Relaxed crystal structures

Tl2Re3S6 (C2/c), relaxed in r2SCAN+rVV10:
{"group": "C2/c", "cell": {"a": 16.686, "b": 9.607, "c": 11.801, "beta": 90.55}, "sites": [["Tl", "4e", 0, 0.0918, 0.25], ["Tl", "4e", 0, 0.7053, 0.25], ["Tl", "8f", 0.1076, 0.2463, 0.4842], ["Re", "8f", 0.1574, 0.3493, 0.0227], ["Re", "8f", 0.2066, 0.1736, 0.8696], ["Re", "8f", 0.2088, 0.1051, 0.0842], ["S", "8f", 0.0336, 0.4738, 0.0734], ["S", "8f", 0.0849, 0.1363, 0.977], ["S", "8f", 0.1458, 0.0821, 0.6947], ["S", "8f", 0.1627, 0.4068, 0.8253], ["S", "8f", 0.1675, 0.2794, 0.2177], ["S", "8f", 0.2426, 0.4528, 0.5636]]}

Cs4Re6S13 (C2/c), relaxed in r2SCAN+rVV10:
{"group": "C2/c", "cell": {"a": 9.989, "b": 17.112, "c": 13.626, "beta": 100.75}, "sites": [["Cs", "8f", 0.2033, 0.0194, 0.2769], ["Cs", "8f", 0.2184, 0.3781, 0.419], ["Re", "8f", 0.1326, 0.2153, 0.079], ["Re", "8f", 0.1415, 0.2048, 0.89], ["Re", "8f", 0.1511, 0.3422, 0.9773], ["S", "4e", 0, 0.8609, 0.25], ["S", "8f", 0.0077, 0.464, 0.937], ["S", "8f", 0.0418, 0.1799, 0.3268], ["S", "8f", 0.0482, 0.2614, 0.5518], ["S", "8f", 0.1319, 0.0899, 0.9946], ["S", "8f", 0.1481, 0.3431, 0.1535], ["S", "8f", 0.1659, 0.3235, 0.8043]]}

SrReN3 (C2/c), relaxed in r2SCAN+rVV10:
{"group": "C2/c", "cell": {"a": 10.895, "b": 10.329, "c": 6.117, "beta": 105.82}, "sites": [["Sr", "4e", 0, 0.0914, 0.25], ["Sr", "4e", 0, 0.6806, 0.25], ["Re", "8f", 0.2102, 0.4128, 0.256], ["N", "8f", 0.1238, 0.109, 0.6656], ["N", "8f", 0.1381, 0.2662, 0.164], ["N", "8f", 0.1533, 0.476, 0.5036]]}

SrReN3 (Pbcm), relaxed in r2SCAN+rVV10:
{"group": "Pbcm", "cell": {"a": 5.025, "b": 10.529, "c": 5.818}, "sites": [["Sr", "4d", 0.9215, 0.3937, 0.25], ["Re", "4d", 0.4753, 0.1555, 0.25], ["N", "4d", 0.1267, 0.1459, 0.25], ["N", "4d", 0.602, 1.0018, 0.25], ["N", "4c", 0.6064, 0.25, 0]]}

SrReN3 (P21/c), relaxed in r2SCAN+rVV10:
{"group": "P2_1/c", "cell": {"a": 5.185, "b": 10.486, "c": 5.929, "beta": 100.52}, "sites": [["Sr", "4e", 0.9154, 0.3982, 0.2392], ["Re", "4e", 0.487, 0.1573, 0.2232], ["N", "4e", 0.1455, 0.1393, 0.1695], ["N", "4e", 0.6356, 0.01, 0.292], ["N", "4e", 0.6061, 0.2362, -0.0257]]}

ReAlGe (P4/nmm), relaxed in r2SCAN+rVV10:
{"group": "P4/nmm", "origin": 2, "cell": {"a": 3.239, "c": 8.144}, "sites": [["Re", "2c", 0.25, 0.25, 0.2427], ["Al", "2c", 0.25, 0.25, 0.5838], ["Ge", "2c", 0.25, 0.25, 0.9077]]}

PbReO4Cl (Pmn21), relaxed in r2SCAN+rVV10:
{"group": "Pmn2_1", "cell": {"a": 5.665, "b": 9.392, "c": 4.373}, "sites": [["Pb", "2a", 0, 0.178, 0], ["Re", "2a", 0, 0.6305, 0.0426], ["O", "2a", 0, 0.4547, 0.9261], ["O", "2a", 0, 0.6285, 0.4342], ["O", "4b", 0.245, 0.2788, 0.4366], ["Cl", "2a", 0, 0.9601, 0.4569]]}
